Relaxed structures from a DFT study of Ni substituting for Sc at the Σ5 (210)[001] symmetric tilt grain boundary in L12 Al3Sc

They can include metastable forms and reference structures, such as a clean host or a free molecule. Learned potentials proposed many of the starting structures, and made any amorphous part.

A bicrystal and its third vector (Al126NiSc41), relaxed in r2SCAN:
168
Lattice="12.2598 0 0 0 9.1379 0.0028 0 0.0081 26.3345" pbc="T T T"
Al 2.044 1.535 0.211
Al 6.129 1.534 0.215
Al 10.213 1.535 0.211
Sc 4.089 8.478 0.86
Sc 8.168 8.478 0.86
Sc 12.258 8.483 0.866
Al 2.047 4.007 1.26
Al 6.129 4.007 1.262
Al 10.21 4.007 1.26
Al 4.086 2.268 1.929
Al 8.171 2.268 1.929
Al 12.258 2.272 1.92
Al 2.046 6.933 2.246
Al 10.211 6.933 2.246
Al 6.129 6.934 2.256
Al 2.046 0.464 2.857
Al 6.128 0.465 2.865
Al 10.211 0.464 2.857
Sc 4.093 5.032 2.961
Sc 8.164 5.032 2.961
Sc 12.258 5.033 2.955
Al 4.085 7.802 3.825
Al 8.172 7.802 3.825
Al 12.258 7.803 3.816
Al 2.046 3.207 3.874
Al 6.129 3.203 3.882
Al 10.211 3.207 3.874
Sc 12.259 1.394 4.729
Sc 4.078 1.388 4.756
Sc 8.179 1.388 4.756
Al 2.049 5.937 4.794
Al 6.129 5.93 4.812
Al 10.208 5.937 4.794
Al 2.034 8.691 5.648
Al 10.223 8.691 5.648
Al 4.087 4.123 5.698
Al 8.171 4.123 5.697
Al 12.259 4.12 5.677
Al 6.129 8.698 5.65
Al 2.035 2.292 6.592
Al 6.129 2.296 6.602
Al 10.223 2.292 6.592
Sc 4.088 6.867 6.594
Sc 8.169 6.867 6.594
Sc 12.259 6.863 6.558
Al 12.259 0.448 7.545
Al 4.074 0.464 7.51
Al 8.184 0.464 7.51
Al 2.038 5.046 7.517
Al 10.219 5.046 7.517
Al 6.129 5.043 7.57
Sc -0.001 3.221 8.394
Sc 4.067 3.213 8.449
Sc 8.191 3.213 8.449
Al 1.994 7.808 8.418
Al 6.129 7.793 8.388
Al 10.263 7.808 8.418
Al 1.999 1.364 9.297
Al 6.129 1.382 9.302
Al 10.258 1.364 9.297
Al -0.001 5.988 9.31
Al 4.048 5.946 9.368
Al 8.21 5.946 9.368
Sc 4.083 8.678 10.249
Sc 8.174 8.678 10.249
Al 6.129 4.091 10.322
Al 2.014 4.16 10.294
Al 10.244 4.16 10.293
Al 6.129 6.745 10.917
Al 1.896 6.867 10.943
Al 10.362 6.867 10.943
Al -0.001 2.329 11.142
Al 4.051 2.277 11.235
Al 8.206 2.277 11.235
Al 1.771 0.4 11.759
Al 10.486 0.4 11.759
Al 6.129 0.605 11.906
Sc -0.001 5.136 12.307
Sc 4.054 5.182 12.263
Sc 8.203 5.182 12.263
Ni 12.259 7.83 12.349
Al 2.009 2.936 12.926
Al 10.249 2.936 12.926
Al 6.129 3.059 12.945
Al 2.169 7.613 13.405
Al 6.129 7.642 13.354
Al 10.088 7.613 13.404
Sc 4.061 0.728 13.992
Sc 8.197 0.729 13.992
Sc 12.259 0.739 14.085
Al 2.074 5.098 14.4
Al 10.184 5.098 14.4
Al 6.129 5.166 14.39
Al 12.259 6.886 14.938
Al 4.108 6.879 15.093
Al 8.149 6.879 15.093
Al 6.129 2.222 15.401
Al 2.06 2.258 15.418
Al 10.197 2.258 15.418
Al 2.058 8.71 16.008
Al 6.129 8.702 15.999
Al 10.199 8.71 16.008
Sc 4.106 4.133 16.127
Sc 8.151 4.133 16.127
Sc 12.259 4.146 16.094
Al 4.089 1.362 16.974
Al 8.168 1.362 16.974
Al 12.259 1.386 16.99
Al 2.049 5.968 17.002
Al 6.129 5.96 17.032
Al 10.208 5.968 17.002
Sc 12.259 7.776 17.849
Sc 4.087 7.773 17.893
Sc 8.17 7.773 17.893
Al 2.042 3.247 17.961
Al 6.129 3.232 17.961
Al 10.215 3.247 17.961
Al 2.038 0.476 18.788
Al 6.129 0.474 18.792
Al 10.219 0.476 18.788
Al 4.081 5.048 18.85
Al 8.176 5.048 18.85
Al 12.258 5.055 18.832
Sc 4.086 2.304 19.743
Sc 8.171 2.304 19.743
Sc 12.258 2.312 19.746
Al 2.037 6.874 19.733
Al 6.129 6.875 19.746
Al 10.22 6.874 19.733
Al 4.084 8.7 20.638
Al 8.173 8.7 20.638
Al 12.259 8.7 20.628
Al 2.042 4.135 20.695
Al 6.129 4.133 20.699
Al 10.215 4.135 20.695
Al 2.041 1.372 21.527
Al 6.129 1.371 21.529
Al 10.217 1.372 21.527
Sc 4.084 5.972 21.599
Sc 8.173 5.972 21.598
Sc 12.259 5.972 21.594
Al 4.084 3.24 22.512
Al 8.173 3.24 22.512
Al 12.258 3.24 22.51
Al 2.04 7.785 22.453
Al 6.129 7.787 22.456
Al 10.217 7.785 22.453
Sc 4.083 0.471 23.368
Sc 8.174 0.471 23.368
Sc 12.258 0.47 23.366
Al 2.041 5.043 23.477
Al 6.129 5.045 23.479
Al 10.216 5.043 23.477
Al 2.041 2.368 24.083
Al 6.129 2.368 24.083
Al 10.216 2.368 24.083
Al 4.085 6.854 24.411
Al 8.172 6.854 24.411
Al 12.258 6.851 24.41
Al 2.04 8.594 25.072
Al 6.129 8.596 25.071
Al 10.217 8.594 25.072
Sc 4.088 3.922 25.466
Sc 8.169 3.922 25.466
Sc 12.258 3.914 25.47
Al 2.042 6.119 26.122
Al 6.129 6.122 26.13
Al 10.215 6.119 26.122
